Relaxed surfaces of BNi13Pd3 (R-3m)

Miller indices refer to the conventional cell with roughly a = 10.2 Å, c = 6.3 Å. A slab's termination, or an adsorbate's site, needn't be the most stable one. Unless it was free, the lattice is the bulk crystal's, which may come from another functional.

A (0001) slab (5 B, 65 Ni and 15 Pd atoms, net moment 49.3 μB), relaxed in r2SCAN with the first 50 atoms held:
85
Lattice="10.2 0 0 5.1 8.8335 0 0 0 23.8542" pbc="T T F"
Ni 10.2 1.598 5.941
Ni 6.484 8.035 5.941
Ni 13.917 8.035 5.941
Pd 2.566 1.481 5.971
Pd 7.634 1.481 5.971
Ni 8.919 3.743 6.03
Ni 11.481 3.743 6.03
Pd 5.1 5.871 5.971
Ni 7.702 5.853 6.03
Ni 12.698 5.853 6.03
Ni 8.982 8.071 6.03
Ni 11.418 8.071 6.03
Ni 5.1 1.466 6.094
Ni 3.82 3.684 6.094
Ni 6.38 3.684 6.094
Ni 10.2 5.889 6.094
B 0 0 6.976
Ni 8.855 5.112 8.016
Ni 11.545 5.112 8.016
Ni 10.2 7.442 8.016
Ni 3.841 0.772 8.074
Ni 6.359 0.772 8.074
Ni 2.589 2.94 8.074
Ni 5.1 2.944 8.105
Ni 7.611 2.94 8.074
Pd 10.2 2.944 8.125
Ni 3.848 5.121 8.074
Ni 6.352 5.121 8.074
Pd 7.65 7.361 8.125
Pd 12.75 7.361 8.125
Ni 1.321 0.762 8.188
Ni 8.879 0.762 8.188
Ni 5.1 7.309 8.188
B 10.2 5.889 9.148
Ni 3.759 2.17 10.101
Ni 6.441 2.17 10.101
Ni 5.1 4.493 10.101
Ni 0 0 10.2
Ni 2.506 0 10.2
Pd 5.1 0 10.2
Ni 7.694 0 10.2
Ni 1.253 2.17 10.2
Ni 8.947 2.17 10.2
Pd 2.55 4.417 10.2
Pd 7.65 4.417 10.2
Ni 3.847 6.663 10.2
Ni 6.353 6.663 10.2
Ni 10.2 4.341 10.3
Ni 8.859 6.663 10.3
Ni 11.541 6.663 10.3
B 5.1 2.944 11.25
Ni 10.2 1.544 12.229
Ni 6.438 8.061 12.229
Ni 13.963 8.061 12.229
Pd 2.547 1.47 12.277
Pd 7.653 1.47 12.277
Ni 8.964 3.714 12.315
Ni 11.436 3.714 12.315
Pd 5.1 5.893 12.277
Ni 7.698 5.906 12.315
Ni 10.2 5.889 12.29
Ni 12.702 5.906 12.315
Ni 8.934 8.047 12.315
Ni 11.466 8.047 12.315
Ni 5.1 1.383 12.392
Ni 3.747 3.725 12.392
Ni 6.453 3.725 12.392
B 0 0 13.417
Ni 5.1 2.944 14.331
Ni 8.825 5.095 14.299
Ni 11.575 5.095 14.299
Ni 10.2 7.477 14.299
Ni 3.876 0.786 14.381
Ni 6.324 0.786 14.381
Ni 2.619 2.964 14.381
Ni 7.581 2.964 14.381
Ni 3.843 5.084 14.381
Ni 6.357 5.084 14.381
Ni 1.375 0.794 14.466
Ni 8.825 0.794 14.466
Pd 10.2 2.942 14.454
Ni 5.1 7.246 14.466
Pd 7.648 7.362 14.454
Pd 12.752 7.362 14.454
B 10.2 5.889 15.242

A (0001) slab (5 B, 65 Ni and 15 Pd atoms, net moment 49.3 μB), relaxed in r2SCAN with the first 35 atoms held:
85
Lattice="10.2 0 0 5.1 8.8335 0 0 0 23.8542" pbc="T T F"
B 10.2 5.889 6.122
Ni 1.361 0.786 6.884
Ni 8.839 0.786 6.884
Pd 10.2 2.942 6.918
Ni 5.1 7.261 6.884
Pd 7.648 7.363 6.918
Pd 12.752 7.363 6.918
Ni 3.874 0.785 6.958
Ni 6.326 0.785 6.958
Ni 5.1 2.944 7.002
Ni 2.617 2.962 6.958
Ni 7.583 2.962 6.958
Ni 3.843 5.086 6.958
Ni 6.357 5.086 6.958
Ni 8.821 5.093 7.055
Ni 11.579 5.093 7.055
Ni 10.2 7.482 7.055
B 0 0 7.963
Ni 5.1 1.396 8.949
Ni 3.759 3.719 8.949
Ni 6.441 3.719 8.949
Pd 2.55 1.472 9.048
Pd 7.65 1.472 9.048
Ni 8.947 3.719 9.048
Ni 11.453 3.719 9.048
Pd 5.1 5.889 9.048
Ni 7.694 5.889 9.048
Ni 10.2 5.889 9.048
Ni 12.706 5.889 9.048
Ni 8.947 8.059 9.048
Ni 11.453 8.059 9.048
Ni 10.2 1.548 9.148
Ni 6.441 8.059 9.148
Ni 13.959 8.059 9.148
B 5.1 2.944 10.101
Ni 10.2 4.333 11.038
Ni 8.853 6.667 11.038
Ni 11.547 6.667 11.038
Ni 2.513 0.01 11.147
Ni 7.687 0.01 11.147
Ni 1.265 2.171 11.147
Ni 8.935 2.171 11.147
Ni 3.852 6.652 11.147
Ni 6.348 6.652 11.147
Ni 0 0 11.156
Pd 5.1 0.011 11.171
Pd 2.56 4.411 11.171
Pd 7.64 4.411 11.171
Ni 3.757 2.169 11.257
Ni 6.443 2.169 11.257
Ni 5.1 4.496 11.257
B 10.2 5.889 12.167
Ni 1.323 0.764 13.163
Ni 8.877 0.764 13.163
Pd 10.2 2.943 13.217
Ni 5.1 7.306 13.163
Pd 7.649 7.362 13.217
Pd 12.751 7.362 13.217
Ni 3.84 0.772 13.287
Ni 6.36 0.772 13.287
Ni 2.589 2.94 13.287
Ni 5.1 2.944 13.253
Ni 7.611 2.94 13.287
Ni 3.848 5.122 13.287
Ni 6.352 5.122 13.287
Ni 8.865 5.118 13.331
Ni 11.535 5.118 13.331
Ni 10.2 7.43 13.331
B 0 0 14.372
Ni 5.1 1.466 15.266
Ni 3.82 3.684 15.266
Ni 6.38 3.684 15.266
Ni 8.921 3.745 15.318
Ni 11.479 3.745 15.318
Ni 7.703 5.854 15.318
Ni 10.2 5.889 15.258
Ni 12.697 5.854 15.318
Ni 8.982 8.069 15.318
Ni 11.418 8.069 15.318
Pd 2.565 1.481 15.387
Pd 7.635 1.481 15.387
Ni 10.2 1.599 15.405
Pd 5.1 5.871 15.387
Ni 6.484 8.034 15.405
Ni 13.916 8.034 15.405

A (0001) slab with H2O added as an adsorbate (5 B, 2 H, 65 Ni, 1 O and 15 Pd atoms, net moment 48 μB), relaxed in r2SCAN with the first 50 atoms held:
88
Lattice="10.2 0 0 5.1 8.8335 0 0 0 23.8542" pbc="T T F"
Ni 10.2 1.598 5.941
Ni 6.484 8.035 5.941
Ni 13.917 8.035 5.941
Pd 2.566 1.481 5.971
Pd 7.634 1.481 5.971
Ni 8.919 3.743 6.03
Ni 11.481 3.743 6.03
Pd 5.1 5.871 5.971
Ni 7.702 5.853 6.03
Ni 12.698 5.853 6.03
Ni 8.982 8.071 6.03
Ni 11.418 8.071 6.03
Ni 5.1 1.466 6.094
Ni 3.82 3.684 6.094
Ni 6.38 3.684 6.094
Ni 10.2 5.889 6.094
B 0 0 6.976
Ni 8.855 5.112 8.016
Ni 11.545 5.112 8.016
Ni 10.2 7.442 8.016
Ni 3.841 0.772 8.074
Ni 6.359 0.772 8.074
Ni 2.589 2.94 8.074
Ni 5.1 2.944 8.105
Ni 7.611 2.94 8.074
Pd 10.2 2.944 8.125
Ni 3.848 5.121 8.074
Ni 6.352 5.121 8.074
Pd 7.65 7.361 8.125
Pd 12.75 7.361 8.125
Ni 1.321 0.762 8.188
Ni 8.879 0.762 8.188
Ni 5.1 7.309 8.188
B 10.2 5.889 9.148
Ni 3.759 2.17 10.101
Ni 6.441 2.17 10.101
Ni 5.1 4.493 10.101
Ni 0 0 10.2
Ni 2.506 0 10.2
Pd 5.1 0 10.2
Ni 7.694 0 10.2
Ni 1.253 2.17 10.2
Ni 8.947 2.17 10.2
Pd 2.55 4.417 10.2
Pd 7.65 4.417 10.2
Ni 3.847 6.663 10.2
Ni 6.353 6.663 10.2
Ni 10.2 4.341 10.3
Ni 8.859 6.663 10.3
Ni 11.541 6.663 10.3
B 5.1 2.944 11.252
Ni 10.2 1.541 12.227
Ni 6.432 8.064 12.227
Ni 13.961 8.06 12.227
Pd 2.545 1.471 12.279
Pd 7.652 1.47 12.28
Ni 8.967 3.708 12.312
Ni 11.434 3.718 12.325
Pd 5.098 5.893 12.279
Ni 7.696 5.912 12.313
Ni 10.196 5.89 12.263
Ni 12.695 5.903 12.325
Ni 8.932 8.045 12.321
Ni 11.464 8.045 12.32
Ni 5.098 1.38 12.392
Ni 3.745 3.726 12.392
Ni 6.453 3.726 12.391
B 15.295 8.833 13.424
Ni 5.097 2.946 14.328
Ni 8.879 5.125 14.278
Ni 11.5 5.135 14.32
Ni 10.197 7.412 14.308
Ni 3.881 0.769 14.376
Ni 6.313 0.771 14.376
Ni 2.601 2.982 14.375
Ni 7.589 2.98 14.375
Ni 3.818 5.087 14.375
Ni 6.375 5.086 14.373
Ni 1.368 0.79 14.471
Ni 8.826 0.795 14.473
Pd 10.196 2.942 14.469
Ni 5.101 7.248 14.472
Pd 7.648 7.361 14.473
Pd 12.751 7.365 14.46
B 10.178 5.902 15.448
O 9.95 5.841 17.012
H 9.668 4.928 17.21
H 9.192 6.43 17.189

A (0001) slab with H2O added as an adsorbate (5 B, 2 H, 65 Ni, 1 O and 15 Pd atoms, net moment 47.9 μB), relaxed in r2SCAN with the first 35 atoms held:
88
Lattice="10.2 0 0 5.1 8.8335 0 0 0 23.8542" pbc="T T F"
B 10.2 5.889 6.122
Ni 1.361 0.786 6.884
Ni 8.839 0.786 6.884
Pd 10.2 2.942 6.918
Ni 5.1 7.261 6.884
Pd 7.648 7.363 6.918
Pd 12.752 7.363 6.918
Ni 3.874 0.785 6.958
Ni 6.326 0.785 6.958
Ni 5.1 2.944 7.002
Ni 2.617 2.962 6.958
Ni 7.583 2.962 6.958
Ni 3.843 5.086 6.958
Ni 6.357 5.086 6.958
Ni 8.821 5.093 7.055
Ni 11.579 5.093 7.055
Ni 10.2 7.482 7.055
B 0 0 7.963
Ni 5.1 1.396 8.949
Ni 3.759 3.719 8.949
Ni 6.441 3.719 8.949
Pd 2.55 1.472 9.048
Pd 7.65 1.472 9.048
Ni 8.947 3.719 9.048
Ni 11.453 3.719 9.048
Pd 5.1 5.889 9.048
Ni 7.694 5.889 9.048
Ni 10.2 5.889 9.048
Ni 12.706 5.889 9.048
Ni 8.947 8.059 9.048
Ni 11.453 8.059 9.048
Ni 10.2 1.548 9.148
Ni 6.441 8.059 9.148
Ni 13.959 8.059 9.148
B 5.1 2.944 10.101
Ni 8.853 6.664 11.033
Ni 11.547 6.664 11.033
Ni 2.513 0.008 11.14
Ni 7.687 0.008 11.14
Ni 10.2 4.32 11.056
Pd 5.1 0.008 11.162
Ni 10.2 0.008 11.154
Ni 1.26 2.171 11.164
Ni 8.94 2.171 11.164
Pd 2.557 4.41 11.165
Pd 7.644 4.41 11.165
Ni 3.86 6.654 11.153
Ni 6.34 6.654 11.153
Ni 3.756 2.169 11.252
Ni 6.444 2.169 11.252
Ni 5.1 4.496 11.253
B 10.2 5.891 12.159
Ni 1.332 0.746 13.166
Ni 8.868 0.746 13.166
Ni 5.1 2.945 13.247
Ni 5.1 7.339 13.19
Pd 7.659 7.35 13.199
Pd 12.741 7.35 13.199
Ni 3.847 0.765 13.272
Ni 6.353 0.765 13.272
Ni 2.591 2.939 13.28
Ni 7.61 2.939 13.28
Pd 10.2 2.895 13.295
Ni 3.85 5.125 13.282
Ni 6.35 5.125 13.282
Ni 8.878 5.096 13.323
Ni 11.523 5.096 13.323
Ni 10.2 7.426 13.324
B 10.2 0.081 14.405
Ni 10.2 5.885 15.249
Ni 5.1 1.458 15.254
Ni 3.822 3.681 15.256
Ni 6.378 3.681 15.256
Ni 8.898 3.759 15.328
Ni 11.502 3.759 15.328
Ni 7.701 5.853 15.298
Ni 12.699 5.853 15.298
Ni 8.98 8.063 15.305
Ni 11.42 8.063 15.305
Pd 2.578 1.475 15.368
Pd 7.622 1.475 15.368
Pd 5.1 5.863 15.389
Ni 6.478 8.023 15.366
Ni 13.922 8.023 15.366
Ni 10.2 1.619 15.605
O 10.2 1.448 17.664
H 0.77 0.889 17.843
H 9.431 0.889 17.843

A (0001) slab with H2O added as an adsorbate (5 B, 2 H, 65 Ni, 1 O and 15 Pd atoms, net moment 47.5 μB), relaxed in r2SCAN with the first 50 atoms held:
88
Lattice="10.2 0 0 5.1 8.8335 0 0 0 23.8542" pbc="T T F"
Ni 10.2 1.598 5.941
Ni 6.484 8.035 5.941
Ni 13.917 8.035 5.941
Pd 2.566 1.481 5.971
Pd 7.634 1.481 5.971
Ni 8.919 3.743 6.03
Ni 11.481 3.743 6.03
Pd 5.1 5.871 5.971
Ni 7.702 5.853 6.03
Ni 12.698 5.853 6.03
Ni 8.982 8.071 6.03
Ni 11.418 8.071 6.03
Ni 5.1 1.466 6.094
Ni 3.82 3.684 6.094
Ni 6.38 3.684 6.094
Ni 10.2 5.889 6.094
B 0 0 6.976
Ni 8.855 5.112 8.016
Ni 11.545 5.112 8.016
Ni 10.2 7.442 8.016
Ni 3.841 0.772 8.074
Ni 6.359 0.772 8.074
Ni 2.589 2.94 8.074
Ni 5.1 2.944 8.105
Ni 7.611 2.94 8.074
Pd 10.2 2.944 8.125
Ni 3.848 5.121 8.074
Ni 6.352 5.121 8.074
Pd 7.65 7.361 8.125
Pd 12.75 7.361 8.125
Ni 1.321 0.762 8.188
Ni 8.879 0.762 8.188
Ni 5.1 7.309 8.188
B 10.2 5.889 9.148
Ni 3.759 2.17 10.101
Ni 6.441 2.17 10.101
Ni 5.1 4.493 10.101
Ni 0 0 10.2
Ni 2.506 0 10.2
Pd 5.1 0 10.2
Ni 7.694 0 10.2
Ni 1.253 2.17 10.2
Ni 8.947 2.17 10.2
Pd 2.55 4.417 10.2
Pd 7.65 4.417 10.2
Ni 3.847 6.663 10.2
Ni 6.353 6.663 10.2
Ni 10.2 4.341 10.3
Ni 8.859 6.663 10.3
Ni 11.541 6.663 10.3
B 5.101 2.944 11.24
Ni 10.198 1.53 12.207
Ni 6.42 8.069 12.204
Ni 13.973 8.067 12.242
Pd 2.538 1.467 12.274
Pd 7.661 1.483 12.275
Ni 11.452 3.71 12.339
Pd 5.115 5.894 12.276
Ni 10.151 5.863 12.298
Ni 12.774 5.878 12.299
Ni 8.932 8.064 12.33
Ni 11.478 8.123 12.297
Ni 5.094 1.406 12.397
Ni 3.766 3.709 12.397
Ni 6.444 3.721 12.391
Ni 8.942 3.731 12.362
Ni 7.701 5.881 12.361
B 0.011 0.008 13.423
B 11.486 6.63 13.493
Ni 5.112 2.952 14.348
Ni 3.862 0.809 14.381
Ni 6.312 0.803 14.385
Ni 2.631 2.944 14.379
Pd 10.178 2.904 14.432
Ni 7.583 2.971 14.372
Ni 11.548 4.975 14.408
Ni 3.851 5.067 14.386
Ni 6.365 5.083 14.373
Ni 8.915 5.144 14.441
Pd 7.606 7.367 14.432
Ni 10.083 7.524 14.389
Ni 1.376 0.794 14.481
Ni 8.818 0.782 14.468
Ni 5.089 7.248 14.468
Pd 12.797 7.388 14.775
O 8.989 5.218 16.554
H 8.769 6.141 16.752
H 8.232 4.7 16.86

A (0001) slab with NH3 added as an adsorbate (5 B, 3 H, 1 N, 65 Ni and 15 Pd atoms, net moment 48 μB), relaxed in r2SCAN with the first 50 atoms held:
89
Lattice="10.2 0 0 5.1 8.8335 0 0 0 23.8542" pbc="T T F"
Ni 10.2 1.598 5.941
Ni 6.484 8.035 5.941
Ni 13.917 8.035 5.941
Pd 2.566 1.481 5.971
Pd 7.634 1.481 5.971
Ni 8.919 3.743 6.03
Ni 11.481 3.743 6.03
Pd 5.1 5.871 5.971
Ni 7.702 5.853 6.03
Ni 12.698 5.853 6.03
Ni 8.982 8.071 6.03
Ni 11.418 8.071 6.03
Ni 5.1 1.466 6.094
Ni 3.82 3.684 6.094
Ni 6.38 3.684 6.094
Ni 10.2 5.889 6.094
B 0 0 6.976
Ni 8.855 5.112 8.016
Ni 11.545 5.112 8.016
Ni 10.2 7.442 8.016
Ni 3.841 0.772 8.074
Ni 6.359 0.772 8.074
Ni 2.589 2.94 8.074
Ni 5.1 2.944 8.105
Ni 7.611 2.94 8.074
Pd 10.2 2.944 8.125
Ni 3.848 5.121 8.074
Ni 6.352 5.121 8.074
Pd 7.65 7.361 8.125
Pd 12.75 7.361 8.125
Ni 1.321 0.762 8.188
Ni 8.879 0.762 8.188
Ni 5.1 7.309 8.188
B 10.2 5.889 9.148
Ni 3.759 2.17 10.101
Ni 6.441 2.17 10.101
Ni 5.1 4.493 10.101
Ni 0 0 10.2
Ni 2.506 0 10.2
Pd 5.1 0 10.2
Ni 7.694 0 10.2
Ni 1.253 2.17 10.2
Ni 8.947 2.17 10.2
Pd 2.55 4.417 10.2
Pd 7.65 4.417 10.2
Ni 3.847 6.663 10.2
Ni 6.353 6.663 10.2
Ni 10.2 4.341 10.3
Ni 8.859 6.663 10.3
Ni 11.541 6.663 10.3
B 5.1 2.944 11.252
Ni 10.2 1.54 12.227
Ni 6.434 8.063 12.227
Ni 13.966 8.063 12.227
Pd 2.547 1.47 12.28
Pd 7.653 1.47 12.28
Ni 8.966 3.714 12.32
Ni 11.434 3.714 12.319
Pd 5.1 5.893 12.28
Ni 7.7 5.907 12.32
Ni 10.2 5.889 12.26
Ni 12.701 5.907 12.319
Ni 8.934 8.045 12.32
Ni 11.466 8.045 12.32
Ni 5.1 1.38 12.391
Ni 3.746 3.726 12.391
Ni 6.454 3.726 12.391
B 0 -0.001 13.428
Ni 5.1 2.944 14.327
Ni 8.896 5.135 14.303
Ni 11.506 5.135 14.302
Ni 10.2 7.393 14.304
Ni 3.886 0.764 14.374
Ni 6.315 0.764 14.374
Ni 2.606 2.982 14.374
Ni 7.595 2.982 14.374
Ni 3.82 5.086 14.374
Ni 6.381 5.086 14.374
Ni 1.373 0.792 14.474
Ni 8.827 0.792 14.474
Pd 10.2 2.942 14.466
Ni 5.1 7.248 14.474
Pd 7.649 7.361 14.466
Pd 12.751 7.361 14.466
B 10.202 5.885 15.484
N 10.206 5.885 17.066
H 10.23 4.926 17.413
H 9.367 6.345 17.415
H 11.026 6.383 17.409

A (0001) slab with NH3 added as an adsorbate (5 B, 3 H, 1 N, 65 Ni and 15 Pd atoms, net moment 47.3 μB), relaxed in r2SCAN with the first 50 atoms held:
89
Lattice="10.2 0 0 5.1 8.8335 0 0 0 23.8542" pbc="T T F"
Ni 10.2 1.598 5.941
Ni 6.484 8.035 5.941
Ni 13.917 8.035 5.941
Pd 2.566 1.481 5.971
Pd 7.634 1.481 5.971
Ni 8.919 3.743 6.03
Ni 11.481 3.743 6.03
Pd 5.1 5.871 5.971
Ni 7.702 5.853 6.03
Ni 12.698 5.853 6.03
Ni 8.982 8.071 6.03
Ni 11.418 8.071 6.03
Ni 5.1 1.466 6.094
Ni 3.82 3.684 6.094
Ni 6.38 3.684 6.094
Ni 10.2 5.889 6.094
B 0 0 6.976
Ni 8.855 5.112 8.016
Ni 11.545 5.112 8.016
Ni 10.2 7.442 8.016
Ni 3.841 0.772 8.074
Ni 6.359 0.772 8.074
Ni 2.589 2.94 8.074
Ni 5.1 2.944 8.105
Ni 7.611 2.94 8.074
Pd 10.2 2.944 8.125
Ni 3.848 5.121 8.074
Ni 6.352 5.121 8.074
Pd 7.65 7.361 8.125
Pd 12.75 7.361 8.125
Ni 1.321 0.762 8.188
Ni 8.879 0.762 8.188
Ni 5.1 7.309 8.188
B 10.2 5.889 9.148
Ni 3.759 2.17 10.101
Ni 6.441 2.17 10.101
Ni 5.1 4.493 10.101
Ni 0 0 10.2
Ni 2.506 0 10.2
Pd 5.1 0 10.2
Ni 7.694 0 10.2
Ni 1.253 2.17 10.2
Ni 8.947 2.17 10.2
Pd 2.55 4.417 10.2
Pd 7.65 4.417 10.2
Ni 3.847 6.663 10.2
Ni 6.353 6.663 10.2
Ni 10.2 4.341 10.3
Ni 8.859 6.663 10.3
Ni 11.541 6.663 10.3
B 5.102 2.946 11.241
Ni 10.197 1.531 12.206
Ni 6.424 8.066 12.206
Ni 13.972 8.067 12.243
Pd 2.538 1.466 12.273
Pd 7.662 1.484 12.276
Ni 11.447 3.704 12.327
Pd 5.116 5.894 12.276
Ni 10.155 5.863 12.309
Ni 12.773 5.877 12.295
Ni 8.931 8.062 12.326
Ni 11.476 8.123 12.295
Ni 5.094 1.405 12.396
Ni 3.764 3.709 12.396
Ni 6.446 3.722 12.392
Ni 8.944 3.737 12.37
Ni 7.709 5.878 12.37
B 0.014 0.009 13.421
B 11.503 6.641 13.501
Ni 5.105 2.948 14.348
Ni 3.862 0.805 14.377
Ni 6.309 0.795 14.383
Ni 2.627 2.942 14.377
Pd 10.178 2.897 14.429
Ni 7.577 2.965 14.374
Ni 11.548 4.972 14.387
Ni 3.843 5.066 14.383
Ni 6.357 5.08 14.373
Pd 7.598 7.368 14.429
Ni 10.08 7.516 14.386
Ni 1.375 0.795 14.483
Ni 8.816 0.772 14.469
Ni 8.905 5.143 14.495
Ni 5.077 7.25 14.468
Pd 12.79 7.385 14.81
N 8.988 5.188 16.524
H 9.808 5.701 16.833
H 9.043 4.247 16.903
H 8.168 5.642 16.915
